Relaxed structures: P63/mmc Lu(0001) on Fddd TiSi2(001)

13 cells of Lu(0001) on 7 of TiSi2(001), with [2-750] along [1-30]; the film is strained by +0.2% and −0.4% in the plane and +0.1% along its normal. The learned potential PET-MAD placed the film on the substrate, for up to three pairs of terminations. DFT then relaxed up to 6 Å on each side of the interface, with the rest of the substrate held and the rest of the film rigid, and the same atoms of each slab alone.

The interface (Lu65Si84Ti42), relaxed in r2SCAN+rVV10:
191
Lattice="9.4713 8.2623 0 -11.912 4.1312 0 0 0 38.4" pbc="T T F"
Si -2.375 1.488 7.293
Si -4.78 2.642 7.295
Si -0.024 2.642 7.295
Ti -7.16 4.13 7.271
Ti -2.403 4.13 7.271
Ti 2.353 4.13 7.271
Si -9.531 5.619 7.293
Si -4.774 5.619 7.293
Si -0.018 5.619 7.293
Si 4.739 5.619 7.293
Si -7.179 6.773 7.295
Si -2.423 6.773 7.295
Si 2.334 6.773 7.295
Si 7.09 6.773 7.295
Ti -4.802 8.261 7.271
Ti -0.046 8.261 7.271
Ti 4.711 8.261 7.271
Ti 9.467 8.261 7.271
Si -2.417 9.75 7.293
Si 2.34 9.75 7.293
Si -0.066 10.904 7.295
Si 0.021 1.376 9.401
Si -7.179 2.752 9.4
Si -2.422 2.752 9.4
Si 2.334 2.752 9.4
Ti -9.535 4.131 9.374
Ti -4.778 4.131 9.374
Ti -0.022 4.131 9.374
Ti 4.735 4.131 9.374
Si -7.135 5.507 9.401
Si -2.378 5.507 9.401
Si 2.378 5.507 9.401
Si -4.821 6.883 9.4
Si -0.065 6.883 9.4
Si 4.692 6.883 9.4
Ti -2.421 8.262 9.374
Ti 2.336 8.262 9.374
Ti 7.092 8.262 9.374
Si -4.777 9.638 9.401
Si -0.021 9.638 9.401
Si 4.736 9.638 9.401
Si -2.464 11.014 9.4
Ti -5.957 2.065 11.509
Ti -1.2 2.065 11.509
Si -8.318 3.47 11.506
Si -3.562 3.47 11.506
Si 1.195 3.47 11.506
Si -10.754 4.792 11.506
Si -5.998 4.792 11.506
Si -1.241 4.792 11.506
Si 3.516 4.792 11.506
Ti -8.356 6.197 11.509
Ti -3.599 6.196 11.509
Ti 1.157 6.196 11.509
Ti 5.914 6.197 11.509
Si -5.961 7.601 11.506
Si -1.204 7.601 11.506
Si 3.552 7.601 11.506
Si 8.309 7.601 11.506
Si -3.64 8.923 11.506
Si 1.116 8.923 11.506
Si 5.873 8.923 11.506
Ti -1.242 10.328 11.509
Si -1.189 0.644 13.635
Ti -3.583 2.065 13.613
Ti 1.181 2.069 13.612
Si -5.911 3.45 13.619
Si -1.169 3.444 13.636
Si 3.567 3.469 13.603
Si -8.392 4.807 13.616
Si -3.628 4.803 13.605
Si 1.121 4.813 13.649
Ti -5.965 6.198 13.595
Ti -1.219 6.187 13.612
Ti 3.54 6.196 13.614
Si -3.571 7.596 13.617
Si 1.187 7.602 13.641
Si 5.914 7.614 13.648
Si -6.019 8.934 13.632
Ti -3.626 10.324 13.632
Ti 1.154 10.328 13.65
Si -1.259 8.938 13.653
Si 3.489 8.921 13.681
Si -1.212 11.718 13.684
Si -2.379 1.325 15.682
Ti -7.172 4.093 15.685
Ti 2.347 4.076 15.736
Ti -2.385 4.212 15.696
Si -9.526 5.525 15.743
Si -4.772 5.522 15.729
Si -7.202 6.875 15.658
Si -2.44 6.862 15.692
Si 2.344 6.896 15.749
Si -4.782 2.741 15.793
Si -0.05 2.701 15.772
Si 4.733 5.541 15.766
Si 0 5.562 15.812
Si 7.063 6.854 15.751
Ti -4.806 8.219 15.753
Ti -0.028 8.263 15.811
Si -2.423 9.629 15.803
Si 2.368 9.707 15.842
Si -0.086 10.964 15.828
Ti 4.715 8.266 15.914
Ti -2.448 12.379 15.881
Si -2.378 2.691 17.577
Si -7.184 5.538 17.648
Ti -9.661 4.282 17.837
Si 2.339 5.551 17.752
Ti -2.523 8.033 17.809
Ti -7.183 8.239 17.769
Si -4.655 9.736 17.782
Ti 0.073 4.047 17.856
Ti -4.769 4.229 17.852
Ti 6.99 8.243 17.859
Ti 2.516 8.268 17.877
Si -7.3 2.939 18.035
Si 0.014 6.992 18.064
Si 0.016 9.563 18.112
Si -2.245 10.788 18.102
Si -0.27 1.38 18.241
Si -4.603 1.641 18.22
Si 2.52 2.919 18.179
Si 4.698 6.586 18.202
Si -5.056 6.929 18.176
Si -2.257 5.108 18.263
Lu -2.363 2.635 20.228
Lu -7.314 6.214 20.246
Lu 3.08 5.205 20.343
Lu -5.455 9.126 20.306
Lu -0.442 5.583 20.424
Lu -1.813 8.789 20.427
Lu 0.143 11.423 20.382
Lu 1.104 2.327 20.523
Lu -5.847 2.918 20.451
Lu -3.841 5.886 20.485
Lu 8.609 7.821 20.459
Lu 5.014 8.169 20.506
Lu 1.496 8.429 20.525
Lu -7.188 8.169 23.141
Lu -0.766 1.508 23.234
Lu -4.197 1.856 23.221
Lu 1.262 4.37 23.222
Lu -2.212 4.656 23.197
Lu -5.704 5.025 23.21
Lu -9.156 5.296 23.191
Lu 6.71 6.908 23.21
Lu 3.233 7.219 23.218
Lu -0.268 7.545 23.213
Lu -3.713 7.899 23.197
Lu 1.789 10.385 23.21
Lu -1.687 10.738 23.193
Lu 1.091 2.36 25.918
Lu -2.386 2.678 25.918
Lu -5.864 2.996 25.918
Lu -9.341 3.314 25.918
Lu 3.089 5.221 25.918
Lu -0.388 5.538 25.918
Lu -3.866 5.856 25.918
Lu -7.343 6.174 25.918
Lu 8.565 7.763 25.918
Lu 5.087 8.08 25.918
Lu 1.61 8.398 25.918
Lu -1.868 8.716 25.918
Lu -5.345 9.034 25.918
Lu -0.737 1.504 28.634
Lu -4.214 1.822 28.634
Lu 1.261 4.364 28.634
Lu -2.216 4.682 28.634
Lu -5.694 5 28.634
Lu -9.171 5.318 28.634
Lu 6.737 6.907 28.634
Lu 3.259 7.224 28.634
Lu -0.218 7.542 28.634
Lu -3.696 7.86 28.634
Lu -7.173 8.178 28.634
Lu 1.78 10.402 28.634
Lu -1.698 10.72 28.634
Lu 1.092 2.351 31.26
Lu -2.386 2.668 31.26
Lu -5.863 2.986 31.26
Lu -9.341 3.304 31.26
Lu 3.09 5.211 31.26
Lu -0.388 5.529 31.26
Lu -3.865 5.846 31.26
Lu -7.343 6.164 31.26
Lu 8.565 7.753 31.26
Lu 5.088 8.071 31.26
Lu 1.61 8.389 31.26
Lu -1.867 8.706 31.26
Lu -5.345 9.024 31.26

The strained slab of P63/mmc Lu(0001) alone (Lu65), relaxed in r2SCAN+rVV10:
65
Lattice="9.4713 8.2623 0 -11.912 4.1312 0 0 0 24" pbc="T T F"
Lu 1.104 2.342 6.556
Lu -2.373 2.66 6.556
Lu -5.851 2.978 6.556
Lu -9.329 3.295 6.556
Lu 3.102 5.202 6.556
Lu -0.376 5.52 6.556
Lu -3.853 5.838 6.556
Lu -7.33 6.155 6.556
Lu 8.577 7.744 6.556
Lu 5.1 8.062 6.556
Lu 1.622 8.38 6.556
Lu -1.855 8.698 6.556
Lu -5.333 9.015 6.556
Lu -0.728 1.499 9.26
Lu -4.205 1.817 9.26
Lu 1.27 4.359 9.26
Lu -2.207 4.677 9.26
Lu -5.685 4.995 9.26
Lu -9.162 5.313 9.26
Lu 6.746 6.902 9.26
Lu 3.268 7.219 9.26
Lu -0.209 7.537 9.26
Lu -3.687 7.855 9.26
Lu -7.164 8.173 9.26
Lu 1.789 10.397 9.26
Lu -1.689 10.715 9.26
Lu 1.1 2.343 12.005
Lu -2.377 2.661 12.005
Lu -5.854 2.979 12.005
Lu -9.332 3.296 12.005
Lu 3.098 5.203 12.005
Lu -0.379 5.521 12.005
Lu -3.857 5.839 12.005
Lu -7.334 6.156 12.005
Lu 8.574 7.745 12.005
Lu 5.096 8.063 12.005
Lu 1.619 8.381 12.005
Lu -1.859 8.699 12.005
Lu -5.336 9.017 12.005
Lu -0.728 1.487 14.721
Lu -4.205 1.805 14.721
Lu 1.27 4.347 14.721
Lu -2.207 4.665 14.721
Lu -5.685 4.983 14.721
Lu -9.162 5.3 14.721
Lu 6.746 6.889 14.721
Lu 3.268 7.207 14.721
Lu -0.209 7.525 14.721
Lu -3.687 7.843 14.721
Lu -7.164 8.16 14.721
Lu 1.789 10.385 14.721
Lu -1.689 10.703 14.721
Lu 1.101 2.333 17.346
Lu -2.376 2.651 17.346
Lu -5.854 2.969 17.346
Lu -9.331 3.287 17.346
Lu 3.099 5.194 17.346
Lu -0.379 5.511 17.346
Lu -3.856 5.829 17.346
Lu -7.333 6.147 17.346
Lu 8.574 7.736 17.346
Lu 5.097 8.054 17.346
Lu 1.619 8.371 17.346
Lu -1.858 8.689 17.346
Lu -5.336 9.007 17.346
